Relaxed surfaces of SnTe3La4 (Pm-3m)

Miller indices refer to the conventional cell with roughly a = 6.5 Å. A slab's termination, or an adsorbate's site, needn't be the most stable one. Unless it was free, the lattice is the bulk crystal's, which may come from another functional.

A (100) slab (8 La, 2 Sn and 6 Te atoms), relaxed in r2SCAN+rVV10 with the first 8 atoms held:
16
Lattice="6.4921 0 0 0 6.4921 0 0 0 25.3781" pbc="T T F"
Sn 0 0 11.066
La 3.246 0 11.066
La 0 3.246 11.066
Te 3.246 3.246 11.066
La 0 0 14.312
Te 3.246 0 14.312
Te 0 3.246 14.312
La 3.246 3.246 14.312
Te 3.246 0 7.65
Te 0 3.246 7.65
La 0 0 7.998
La 3.246 3.246 7.999
La 3.246 0 17.46
La 0 3.246 17.46
Sn 0 0 17.597
Te 3.246 3.246 17.633

A (110) slab (12 La, 3 Sn and 9 Te atoms), relaxed in r2SCAN+rVV10:
24
Lattice="6.4921 0 0 0 9.1812 0 0 0 29.4118" pbc="T T F"
Te 3.246 2.253 7.742
La 0 2.328 8.109
Te 0 9.105 10.037
Sn 0 4.627 10.087
La 3.246 0.176 10.239
La 3.246 4.438 10.196
Te 3.246 6.876 12.34
La 0 2.284 12.415
La 0 6.908 12.387
Te 3.246 2.313 12.509
Sn 0 0 14.706
Te 0 4.609 14.706
La 3.246 4.643 14.706
La 3.246 9.123 14.706
Te 3.246 2.313 16.903
La 0 2.284 16.997
La 0 6.908 17.025
Te 3.246 6.876 17.071
La 3.246 0.176 19.173
La 3.246 4.438 19.216
Sn 0 4.627 19.325
Te 0 9.105 19.374
La 0 2.328 21.303
Te 3.246 2.253 21.669

A (310) slab (20 La, 5 Sn and 15 Te atoms), relaxed in r2SCAN+rVV10 with the first 12 atoms held:
40
Lattice="6.4921 0 0 0 20.5298 0 0 0 25.9049" pbc="T T F"
La 0 9.238 11.926
Te 3.246 9.238 11.926
La 0 19.503 11.926
Te 3.246 19.503 11.926
Te 0 6.159 12.952
La 3.246 6.159 12.952
Sn 0 16.424 12.952
La 3.246 16.424 12.952
La 0 3.079 13.979
Te 3.246 3.079 13.979
La 0 13.344 13.979
Te 3.246 13.344 13.979
Te 3.246 0.891 7.718
La 0 0.816 8.068
Te 0 18.324 8.727
Sn 0 8.145 8.885
La 3.246 8.064 9.002
La 3.246 18.46 9.041
Te 3.246 15.308 9.727
Te 3.246 5.073 9.8
La 0 5.177 10.002
La 0 15.413 10.056
Te 0 12.313 10.798
La 3.246 2.043 10.854
Sn 0 2.051 10.875
La 3.246 12.389 11.047
La 3.246 10.198 14.904
Sn 0 10.272 15.029
Te 0 20.521 15.018
La 3.246 20.514 14.998
La 0 7.191 15.908
La 0 17.376 15.876
Te 3.246 7.236 16.134
Te 3.246 17.528 16.133
La 3.246 14.538 16.798
La 3.246 4.129 16.935
Sn 0 4.174 17.092
Te 0 14.435 17.178
La 0 1.249 17.878
Te 3.246 1.076 18.124

A (310) slab (20 La, 5 Sn and 15 Te atoms), relaxed in r2SCAN+rVV10 with the first 16 atoms held:
40
Lattice="6.4921 0 0 0 20.5298 0 0 0 24.8784" pbc="T T F"
Sn 0 8.212 10.899
La 3.246 8.212 10.899
Te 0 18.477 10.899
La 3.246 18.477 10.899
La 0 5.132 11.926
Te 3.246 5.132 11.926
La 0 15.397 11.926
Te 3.246 15.397 11.926
Sn 0 2.053 12.952
La 3.246 2.053 12.952
Te 0 12.318 12.952
La 3.246 12.318 12.952
La 0 9.238 13.979
Te 3.246 9.238 13.979
La 0 19.503 13.979
Te 3.246 19.503 13.979
Te 3.246 7.083 7.73
Te 3.246 17.409 7.759
La 0 17.239 8.021
La 0 6.999 8.081
Te 0 3.974 8.722
Sn 0 14.315 8.821
La 3.246 4.111 9.04
La 3.246 14.366 8.975
Te 3.246 0.97 9.75
Te 3.246 11.259 9.78
La 0 1.078 10.032
La 0 11.333 10.002
La 3.246 6.112 14.841
La 3.246 16.388 14.89
Sn 0 16.445 15.017
Te 0 6.18 15.09
La 0 3.059 15.848
La 0 13.356 15.911
Te 3.246 3.222 16.143
Te 3.246 13.45 16.105
La 3.246 0.226 16.787
La 3.246 10.455 16.893
Sn 0 10.364 17.02
Te 0 0.1 17.17

A (210) slab (16 La, 4 Sn and 12 Te atoms), relaxed in r2SCAN+rVV10 with the first 16 atoms held:
32
Lattice="6.4921 0 0 0 14.5168 0 0 0 25.8017" pbc="T T F"
La 0 5.807 10.723
Te 3.246 5.807 10.723
Te 0 13.065 10.723
La 3.246 13.065 10.723
Sn 0 2.903 12.175
La 3.246 2.903 12.175
La 0 10.162 12.175
Te 3.246 10.162 12.175
La 0 0 13.627
Te 3.246 0 13.627
Te 0 7.258 13.627
La 3.246 7.258 13.627
La 0 4.355 15.078
Te 3.246 4.355 15.078
Sn 0 11.613 15.078
La 3.246 11.613 15.078
Te 0 4.278 7.71
Te 3.246 11.596 7.763
La 0 11.462 8.049
La 3.246 4.217 8.102
Te 3.246 1.354 9.174
Sn 0 8.675 9.229
La 0 1.54 9.425
La 3.246 8.771 9.384
La 3.246 1.382 16.38
La 0 8.643 16.418
Te 0 1.511 16.607
Te 3.246 8.77 16.582
La 0 13.171 17.717
La 3.246 5.925 17.808
Sn 0 5.866 17.947
Te 3.246 13.137 18.058
